Relaxed structures from a DFT study of EtSH adsorbed on Si0.5Ge0.5(100)-(2×1), with one H on each dimer atom

They can include metastable forms and reference structures, such as a clean host or a free molecule. Learned potentials proposed many of the starting structures, and made any amorphous part.

A slab (C2Ge28H30SSi28), relaxed in r2SCAN+rVV10 with the first 32 atoms held:
89
Lattice="11.0667 0 0 0 11.0667 0 0 0 32" pbc="T T F"
H 3.598 0.842 5.015
H 9.121 0.841 5.006
H 4.704 1.916 5.021
H 10.257 1.954 5.036
H 0.807 3.582 5.037
H 6.372 3.599 5.017
H 1.93 4.685 5.029
H 7.483 4.721 5.046
H 9.133 6.326 5.044
H 3.584 6.371 5
H 4.724 7.489 5.036
H 10.237 7.505 5.044
H 0.831 9.102 5.049
H 6.342 9.119 5.042
H 1.928 10.234 5.017
H 7.467 10.225 5.018
Ge 2.767 0 5.959
Ge 8.3 0 5.959
Si 0 2.767 5.959
Ge 5.533 2.767 5.959
Ge 2.767 5.533 5.959
Si 8.3 5.533 5.959
Si 0 8.3 5.959
Si 5.533 8.3 5.959
Si 1.383 1.383 7.343
Ge 6.917 1.383 7.343
Si 4.15 4.15 7.343
Ge 9.683 4.15 7.343
Si 1.383 6.917 7.343
Si 6.917 6.917 7.343
Ge 4.15 9.683 7.343
Ge 9.683 9.683 7.343
Si 2.725 2.805 8.674
Si 0.049 5.513 8.702
Ge 5.533 5.536 8.721
Ge 2.755 8.279 8.743
Si 8.256 8.303 8.688
Si 5.549 11.046 8.715
Ge -0.001 0.045 8.76
Ge 8.332 2.741 8.787
Ge 4.116 1.38 9.986
Ge 9.662 6.899 9.984
Si 1.369 4.129 10.132
Si 6.935 4.167 10.059
Si 1.399 9.703 10.058
Si 9.714 1.397 10.227
Ge 4.168 6.925 10.224
Ge 6.9 9.663 10.171
Ge 5.535 2.776 11.357
Si 8.278 5.548 11.361
Ge 11.049 8.326 11.356
Si 2.774 11.052 11.366
Si 0.037 2.765 11.573
Ge 2.731 5.497 11.608
Ge 8.337 11.054 11.63
Si 5.537 8.307 11.657
Si 1.456 1.291 12.816
Ge 9.636 4.236 12.844
Ge 6.827 1.436 12.921
Ge 4.226 4.08 12.938
Si 6.994 6.842 12.859
Ge 1.286 6.989 12.916
Si 9.775 9.605 12.907
Si 4.081 9.773 12.864
Si 4.993 0.474 14.111
Ge 3.253 2.188 14.137
Ge 7.784 3.314 14.146
Si 6.075 5.064 14.102
Si 10.532 6.046 14.125
Ge 8.812 7.777 14.128
Ge 2.243 8.882 14.123
Si 0.496 10.599 14.061
H 5.359 0.112 15.511
H 5.741 5.439 15.504
H 10.879 5.647 15.521
H 0.152 11.009 15.455
H 2.829 2.534 15.575
H 8.186 2.974 15.591
H 8.418 8.143 15.565
H 2.59 8.537 15.576
H 3.764 6.167 16.613
S 5.604 8.524 16.575
H 4.557 9.278 16.948
H 6.097 6.445 17.533
C 3.936 6.531 17.627
C 5.308 7.166 17.755
H 3.149 7.251 17.86
H 3.84 5.69 18.318
H 5.483 7.537 18.765

A slab (C2Ge28H30SSi28), relaxed in r2SCAN+rVV10 with the first 32 atoms held:
89
Lattice="11.0667 0 0 0 11.0667 0 0 0 32" pbc="T T F"
H 3.598 0.842 5.015
H 9.121 0.841 5.006
H 4.704 1.916 5.021
H 10.257 1.954 5.036
H 0.807 3.582 5.037
H 6.372 3.599 5.017
H 1.93 4.685 5.029
H 7.483 4.721 5.046
H 9.133 6.326 5.044
H 3.584 6.371 5
H 4.724 7.489 5.036
H 10.237 7.505 5.044
H 0.831 9.102 5.049
H 6.342 9.119 5.042
H 1.928 10.234 5.017
H 7.467 10.225 5.018
Ge 2.767 0 5.959
Ge 8.3 0 5.959
Si 0 2.767 5.959
Ge 5.533 2.767 5.959
Ge 2.767 5.533 5.959
Si 8.3 5.533 5.959
Si 0 8.3 5.959
Si 5.533 8.3 5.959
Si 1.383 1.383 7.343
Ge 6.917 1.383 7.343
Si 4.15 4.15 7.343
Ge 9.683 4.15 7.343
Si 1.383 6.917 7.343
Si 6.917 6.917 7.343
Ge 4.15 9.683 7.343
Ge 9.683 9.683 7.343
Si 2.725 2.806 8.675
Si 0.048 5.513 8.703
Ge 5.534 5.535 8.721
Ge 2.756 8.278 8.742
Si 8.257 8.302 8.69
Si 5.549 11.044 8.714
Ge 11.065 0.045 8.759
Ge 8.332 2.742 8.787
Ge 4.116 1.379 9.983
Ge 9.662 6.898 9.989
Si 1.368 4.13 10.133
Si 6.935 4.167 10.061
Si 1.397 9.702 10.055
Si 9.713 1.397 10.226
Ge 4.168 6.923 10.223
Ge 6.901 9.66 10.172
Ge 5.536 2.773 11.355
Si 8.274 5.549 11.367
Ge 11.055 8.323 11.358
Si 2.77 11.052 11.36
Si 0.035 2.765 11.573
Ge 2.732 5.497 11.61
Ge 8.338 11.053 11.629
Si 5.537 8.303 11.658
Si 1.454 1.29 12.814
Ge 9.635 4.236 12.847
Ge 6.828 1.433 12.922
Ge 4.227 4.076 12.933
Si 6.988 6.84 12.871
Ge 1.291 6.989 12.924
Si 9.779 9.606 12.904
Si 4.076 9.772 12.853
Si 4.985 0.47 14.099
Ge 3.251 2.187 14.132
Ge 7.783 3.311 14.149
Si 6.068 5.055 14.11
Si 10.534 6.046 14.127
Ge 8.815 7.78 14.125
Ge 2.249 8.886 14.13
Si 0.499 10.599 14.062
H 5.332 0.091 15.498
H 5.711 5.405 15.515
H 10.875 5.647 15.525
H 0.149 11.012 15.454
H 2.83 2.529 15.571
H 8.186 2.967 15.594
H 8.428 8.159 15.56
H 2.611 8.555 15.585
S 5.347 7.988 16.534
H 7.099 10.389 16.819
H 6.404 7.297 16.991
H 4.678 10.045 17.432
C 5.451 9.342 17.75
C 6.812 10.009 17.8
H 7.579 9.303 18.124
H 6.803 10.844 18.506
H 5.158 8.957 18.727

A slab (C2Ge28H30SSi28), relaxed in r2SCAN+rVV10 with the first 32 atoms held:
89
Lattice="11.0667 0 0 0 11.0667 0 0 0 32" pbc="T T F"
H 3.598 0.842 5.015
H 9.121 0.841 5.006
H 4.704 1.916 5.021
H 10.257 1.954 5.036
H 0.807 3.582 5.037
H 6.372 3.599 5.017
H 1.93 4.685 5.029
H 7.483 4.721 5.046
H 9.133 6.326 5.044
H 3.584 6.371 5
H 4.724 7.489 5.036
H 10.237 7.505 5.044
H 0.831 9.102 5.049
H 6.342 9.119 5.042
H 1.928 10.234 5.017
H 7.467 10.225 5.018
Ge 2.767 0 5.959
Ge 8.3 0 5.959
Si 0 2.767 5.959
Ge 5.533 2.767 5.959
Ge 2.767 5.533 5.959
Si 8.3 5.533 5.959
Si 0 8.3 5.959
Si 5.533 8.3 5.959
Si 1.383 1.383 7.343
Ge 6.917 1.383 7.343
Si 4.15 4.15 7.343
Ge 9.683 4.15 7.343
Si 1.383 6.917 7.343
Si 6.917 6.917 7.343
Ge 4.15 9.683 7.343
Ge 9.683 9.683 7.343
Si 2.724 2.808 8.674
Si 0.051 5.513 8.702
Ge 5.533 5.534 8.721
Ge 2.753 8.278 8.742
Si 8.259 8.303 8.688
Si 5.549 11.047 8.714
Ge 11.065 0.044 8.761
Ge 8.333 2.74 8.787
Ge 4.117 1.384 9.982
Ge 9.668 6.901 9.986
Si 1.369 4.13 10.135
Si 6.933 4.163 10.059
Si 1.395 9.7 10.057
Si 9.716 1.398 10.229
Ge 4.162 6.918 10.223
Ge 6.905 9.665 10.168
Ge 5.535 2.773 11.363
Si 8.282 5.544 11.353
Ge 11.055 8.322 11.366
Si 2.768 11.059 11.353
Si 0.039 2.766 11.577
Ge 2.728 5.494 11.621
Si 5.536 8.306 11.641
Ge 8.34 11.056 11.632
Si 1.461 1.291 12.819
Ge 9.637 4.241 12.846
Si 6.992 6.84 12.84
Si 4.079 9.777 12.835
Ge 6.828 1.432 12.928
Ge 4.223 4.069 12.949
Ge 1.287 6.989 12.94
Si 9.779 9.607 12.911
Si 4.994 0.455 14.109
Ge 7.787 3.315 14.148
Si 6.078 5.064 14.094
Si 10.522 6.048 14.141
Ge 8.799 7.781 14.122
Ge 2.26 8.892 14.125
Si 0.504 10.6 14.065
Ge 3.256 2.174 14.154
H 5.348 0.035 15.498
H 5.758 5.47 15.494
H 10.846 5.639 15.537
H 8.366 8.152 15.549
H 0.16 11.012 15.458
H 2.832 2.52 15.587
H 8.187 2.983 15.596
H 3.2 5.748 15.618
H 2.65 8.569 15.572
H 4.984 7.535 16.526
S 2.632 5.638 16.834
H 4.877 5.242 17.603
C 4.686 7.404 17.568
C 4.13 6.012 17.803
H 3.943 8.167 17.802
H 5.568 7.571 18.192
H 3.809 5.888 18.839

A slab (C2Ge28H30SSi28), relaxed in r2SCAN+rVV10 with the first 32 atoms held:
89
Lattice="11.0667 0 0 0 11.0667 0 0 0 32" pbc="T T F"
H 3.598 0.842 5.015
H 9.121 0.841 5.006
H 4.704 1.916 5.021
H 10.257 1.954 5.036
H 0.807 3.582 5.037
H 6.372 3.599 5.017
H 1.93 4.685 5.029
H 7.483 4.721 5.046
H 9.133 6.326 5.044
H 3.584 6.371 5
H 4.724 7.489 5.036
H 10.237 7.505 5.044
H 0.831 9.102 5.049
H 6.342 9.119 5.042
H 1.928 10.234 5.017
H 7.467 10.225 5.018
Ge 2.767 0 5.959
Ge 8.3 0 5.959
Si 0 2.767 5.959
Ge 5.533 2.767 5.959
Ge 2.767 5.533 5.959
Si 8.3 5.533 5.959
Si 0 8.3 5.959
Si 5.533 8.3 5.959
Si 1.383 1.383 7.343
Ge 6.917 1.383 7.343
Si 4.15 4.15 7.343
Ge 9.683 4.15 7.343
Si 1.383 6.917 7.343
Si 6.917 6.917 7.343
Ge 4.15 9.683 7.343
Ge 9.683 9.683 7.343
Si 2.724 2.808 8.674
Si 0.051 5.513 8.703
Ge 5.532 5.534 8.721
Ge 2.753 8.278 8.742
Si 8.259 8.303 8.688
Si 5.549 11.047 8.714
Ge 11.065 0.044 8.761
Ge 8.332 2.74 8.787
Ge 4.117 1.384 9.983
Ge 9.667 6.901 9.986
Si 1.368 4.13 10.136
Si 6.932 4.163 10.059
Si 1.395 9.7 10.057
Si 9.716 1.398 10.229
Ge 4.161 6.918 10.223
Ge 6.905 9.665 10.168
Ge 5.535 2.774 11.364
Si 8.281 5.544 11.353
Ge 11.055 8.322 11.367
Si 2.768 11.059 11.354
Si 0.039 2.765 11.578
Ge 2.728 5.494 11.621
Si 5.535 8.306 11.64
Ge 8.34 11.057 11.633
Si 1.461 1.29 12.82
Ge 9.635 4.241 12.845
Si 6.991 6.84 12.839
Si 4.079 9.776 12.834
Ge 6.828 1.433 12.929
Ge 1.287 6.989 12.941
Si 9.779 9.608 12.911
Ge 4.221 4.069 12.95
Si 4.994 0.454 14.108
Ge 7.785 3.317 14.15
Si 6.075 5.067 14.096
Si 10.519 6.048 14.14
Ge 8.797 7.782 14.12
Ge 2.262 8.89 14.126
Si 0.505 10.598 14.067
Ge 3.257 2.172 14.154
H 5.349 0.034 15.497
H 5.752 5.477 15.494
H 10.839 5.64 15.537
H 8.364 8.152 15.548
H 0.161 11.011 15.46
H 2.834 2.517 15.588
H 8.185 2.985 15.597
H 3.14 5.775 15.602
H 2.657 8.567 15.573
H 4.935 7.465 16.657
S 2.554 5.584 16.799
H 4.783 5.107 17.569
C 4.615 7.267 17.683
C 4.042 5.869 17.812
H 3.874 8.02 17.953
H 5.485 7.384 18.334
H 3.704 5.676 18.832
